Relaxed surfaces of TiV2C3 (C2/m)

Miller indices refer to the conventional cell with roughly a = 5.2 Å, b = 8.9 Å, c = 5.2 Å, beta = 109.4°. A slab's termination, or an adsorbate's site, needn't be the most stable one. Unless it was free, the lattice is the bulk crystal's, which may come from another functional.

A (10-1) slab (30 C, 10 Ti and 20 V atoms), relaxed in r2SCAN:
60
Lattice="5.9466 0 0 0 8.9066 0 0 0 23.1472" pbc="T T F"
C 1.515 1.459 7.339
C 1.537 4.453 7.342
C 4.412 4.453 7.339
C 1.515 7.447 7.339
C 4.438 1.455 7.352
Ti 5.946 2.956 7.418
Ti 5.946 5.95 7.418
C 4.438 7.451 7.352
V 5.929 0 7.54
V 2.975 2.965 7.528
V 2.975 5.941 7.528
V 2.981 0 7.553
C 2.981 2.991 9.428
C 2.981 5.916 9.428
C 3.009 0 9.464
C 5.908 0 9.471
Ti 1.465 1.498 9.526
V 4.495 1.526 9.515
C 5.929 2.982 9.468
V 1.4 4.453 9.534
V 4.511 4.453 9.541
C 5.929 5.924 9.468
Ti 1.465 7.409 9.526
V 4.495 7.38 9.515
C 4.463 1.469 11.543
C 4.463 7.438 11.543
V 2.967 0 11.574
V 5.941 0 11.574
C 1.472 1.469 11.604
V 5.941 2.948 11.574
Ti 2.967 2.968 11.574
C 1.444 4.453 11.583
C 4.491 4.453 11.564
Ti 2.967 5.939 11.574
V 5.941 5.958 11.574
C 1.472 7.438 11.604
V 1.44 1.526 13.632
Ti 4.47 1.498 13.622
V 1.424 4.453 13.607
V 4.535 4.453 13.613
V 1.44 7.38 13.632
Ti 4.47 7.409 13.622
C 0.027 0 13.676
C 2.926 0 13.683
C 0.006 2.982 13.679
C 2.954 2.991 13.719
C 0.006 5.924 13.679
C 2.954 5.916 13.719
V 0.006 0 15.607
V 2.954 0 15.594
V 2.96 2.965 15.619
V 2.96 5.941 15.619
Ti 5.936 2.956 15.729
Ti 5.936 5.95 15.729
C 1.497 1.455 15.795
C 4.42 1.459 15.808
C 1.523 4.453 15.808
C 4.398 4.453 15.806
C 4.42 7.447 15.808
C 1.497 7.451 15.795

A (131) slab (30 C, 10 Ti and 20 V atoms), relaxed in r2SCAN:
60
Lattice="6.6454 0 0 -2.6634 7.9684 0 0 0 23.1632" pbc="T T F"
C 6.594 0.018 7.311
C 5.314 3.947 7.342
C 0.037 6.618 7.346
Ti 1.986 0.675 7.42
C 4.01 1.341 7.355
C 1.317 2.697 7.361
C 2.609 5.302 7.393
Ti 4.637 5.967 7.425
V 5.959 2.002 7.547
V 1.98 7.295 7.537
V 3.292 3.322 7.554
V 0.675 4.645 7.554
C 0.682 4.659 9.439
C 1.979 7.281 9.441
C 1.961 0.662 9.484
Ti 3.962 1.315 9.531
C -0.655 1.98 9.467
V 1.324 2.569 9.529
C 3.28 3.333 9.47
Ti 5.298 4.007 9.536
V 2.706 5.349 9.534
C 4.632 5.996 9.476
V -0.11 6.699 9.547
V -2.625 7.957 9.541
C 1.321 2.64 11.548
C 0.01 0.007 11.551
V 1.993 0.673 11.601
C 3.971 1.35 11.615
V 5.969 1.995 11.582
V 3.299 3.317 11.562
C 5.282 3.983 11.612
Ti 0.655 4.65 11.575
C 2.669 5.305 11.577
V 4.637 5.979 11.582
C -0.041 6.654 11.586
Ti 1.974 7.308 11.588
V 3.968 1.421 13.634
Ti 1.33 2.675 13.632
V 5.254 4.001 13.622
V 2.739 5.26 13.616
V -0.077 6.609 13.63
Ti 3.976 7.952 13.627
C 2.012 0.657 13.693
C 5.946 2.01 13.696
C 3.331 3.328 13.679
C 0.649 4.677 13.722
C 4.642 5.963 13.687
C 1.946 7.299 13.724
V 2 0.667 15.609
V 5.978 1.988 15.616
V 0.649 4.664 15.626
V 1.953 7.314 15.61
Ti 3.306 3.315 15.744
Ti 4.637 5.992 15.738
C 6.623 0.043 15.822
C 3.975 1.293 15.802
C 1.281 2.649 15.808
C 2.592 5.34 15.817
C 0.019 6.657 15.77
C -1.302 3.972 15.852
